Relaxed crystal structures

RbLaNb2O7 (Imma), relaxed in r2SCAN:
{"group": "Imma", "cell": {"a": 5.481, "b": 22.213, "c": 5.519}, "sites": [["Rb", "4a", 0, 0, 0], ["La", "4e", 0, 0.25, -0.0132], ["Nb", "8h", 0, 0.1468, 0.4955], ["O", "4e", 0, 0.25, 0.5599], ["O", "8h", 0, 0.068, 0.4511], ["O", "8g", 0.25, 0.1747, 0.25], ["O", "8g", 0.25, 0.1561, 0.75]]}

KLiNb2O4 (P-3m1), relaxed in r2SCAN:
{"group": "P-3m1", "cell": {"a": 2.957, "c": 11.669}, "sites": [["K", "1a", 0, 0, 0], ["Li", "1b", 0, 0, 0.5], ["Nb", "2d", "1/3", "2/3", 0.7224], ["O", "2d", "1/3", "2/3", 0.1667], ["O", "2d", "1/3", "2/3", 0.3899]]}

RbLi3Nb4O8 (P-3m1), relaxed in r2SCAN:
{"group": "P-3m1", "cell": {"a": 2.944, "c": 22.383}, "sites": [["Rb", "1a", 0, 0, 0], ["Li", "1b", 0, 0, 0.5], ["Li", "2c", 0, 0, 0.2679], ["Nb", "2d", "1/3", "2/3", 0.8482], ["Nb", "2d", "1/3", "2/3", 0.384], ["O", "2d", "1/3", "2/3", 0.094], ["O", "2d", "1/3", "2/3", 0.2105], ["O", "2d", "1/3", "2/3", 0.6747], ["O", "2d", "1/3", "2/3", 0.5574]]}

KLi3Nb4O8 (P-3m1), relaxed in r2SCAN:
{"group": "P-3m1", "cell": {"a": 2.93, "c": 22.111}, "sites": [["K", "1a", 0, 0, 0], ["Li", "1b", 0, 0, 0.5], ["Li", "2c", 0, 0, 0.2647], ["Nb", "2d", "1/3", "2/3", 0.853], ["Nb", "2d", "1/3", "2/3", 0.3823], ["O", "2d", "1/3", "2/3", 0.0882], ["O", "2d", "1/3", "2/3", 0.2066], ["O", "2d", "1/3", "2/3", 0.6772], ["O", "2d", "1/3", "2/3", 0.5581]]}

KLi4Nb5O10 (P-6m2), relaxed in r2SCAN:
{"group": "P-6m2", "cell": {"a": 2.925, "c": 27.325}, "sites": [["K", "1a", 0, 0, 0], ["Li", "2g", 0, 0, 0.2142], ["Li", "2g", 0, 0, 0.4047], ["Nb", "2i", "2/3", "1/3", 0.119], ["Nb", "2h", "1/3", "2/3", 0.3095], ["Nb", "1f", "2/3", "1/3", 0.5], ["O", "2h", "1/3", "2/3", 0.0713], ["O", "2h", "1/3", "2/3", 0.1672], ["O", "2i", "2/3", "1/3", 0.2613], ["O", "2i", "2/3", "1/3", 0.3577], ["O", "2h", "1/3", "2/3", 0.4518]]}

KLi5Nb6O12 (P-3m1), relaxed in r2SCAN:
{"group": "P-3m1", "cell": {"a": 2.921, "c": 32.549}, "sites": [["K", "1a", 0, 0, 0], ["Li", "1b", 0, 0, 0.5], ["Li", "2c", 0, 0, 0.18], ["Li", "2c", 0, 0, 0.34], ["Nb", "2d", "1/3", "2/3", 0.9], ["Nb", "2d", "1/3", "2/3", 0.26], ["Nb", "2d", "1/3", "2/3", 0.58], ["O", "2d", "1/3", "2/3", 0.0599], ["O", "2d", "1/3", "2/3", 0.1405], ["O", "2d", "1/3", "2/3", 0.7805], ["O", "2d", "1/3", "2/3", 0.6995], ["O", "2d", "1/3", "2/3", 0.3795], ["O", "2d", "1/3", "2/3", 0.4605]]}

KLi5Nb6O12 (P31m), relaxed in r2SCAN:
{"group": "P31m", "cell": {"a": 5.059, "c": 22.187}, "sites": [["K", "2b", "1/3", "2/3", 0], ["Li", "1a", 0, 0, 0.0542], ["Li", "1a", 0, 0, 0.273], ["Li", "2b", "1/3", "2/3", 0.2733], ["Li", "1a", 0, 0, 0.508], ["Li", "2b", "1/3", "2/3", 0.508], ["Li", "1a", 0, 0, 0.7428], ["Li", "2b", "1/3", "2/3", 0.7428], ["O", "3c", 0.3261, 0, 0.0945], ["Nb", "3c", 0.6645, 0, 0.1541], ["O", "3c", 0.3326, 0, 0.2131], ["O", "3c", 0.6666, 0, 0.329], ["Nb", "3c", 0.3333, 0, 0.3889], ["O", "3c", 0.6667, 0, 0.4479], ["O", "3c", 0.3333, 0, 0.5638], ["Nb", "3c", 0.6667, 0, 0.6237], ["O", "3c", 0.3333, 0, 0.6827], ["O", "3c", 0.6666, 0, 0.7986], ["Nb", "3c", 0.3329, 0, 0.8586], ["O", "3c", 0.6706, 0, 0.9168]]}

KLi5Nb6O12 (P-6m2), relaxed in r2SCAN:
{"group": "P-6m2", "cell": {"a": 2.921, "c": 65.088}, "sites": [["K", "2g", 0, 0, 0.21], ["Li", "2g", 0, 0, 0.04], ["Li", "2g", 0, 0, 0.12], ["Li", "2g", 0, 0, 0.3], ["Li", "2g", 0, 0, 0.38], ["Li", "2g", 0, 0, 0.46], ["Nb", "1e", "2/3", "1/3", 0], ["Nb", "2h", "1/3", "2/3", 0.08], ["Nb", "2i", "2/3", "1/3", 0.16], ["Nb", "2i", "2/3", "1/3", 0.26], ["Nb", "2h", "1/3", "2/3", 0.34], ["Nb", "2i", "2/3", "1/3", 0.42], ["Nb", "1d", "1/3", "2/3", 0.5], ["O", "2h", "1/3", "2/3", 0.0203], ["O", "2i", "2/3", "1/3", 0.0597], ["O", "2i", "2/3", "1/3", 0.1003], ["O", "2h", "1/3", "2/3", 0.1398], ["O", "2h", "1/3", "2/3", 0.1801], ["O", "2h", "1/3", "2/3", 0.2399], ["O", "2h", "1/3", "2/3", 0.2802], ["O", "2i", "2/3", "1/3", 0.3197], ["O", "2i", "2/3", "1/3", 0.3602], ["O", "2h", "1/3", "2/3", 0.3997], ["O", "2h", "1/3", "2/3", 0.4403], ["O", "2i", "2/3", "1/3", 0.4797]]}
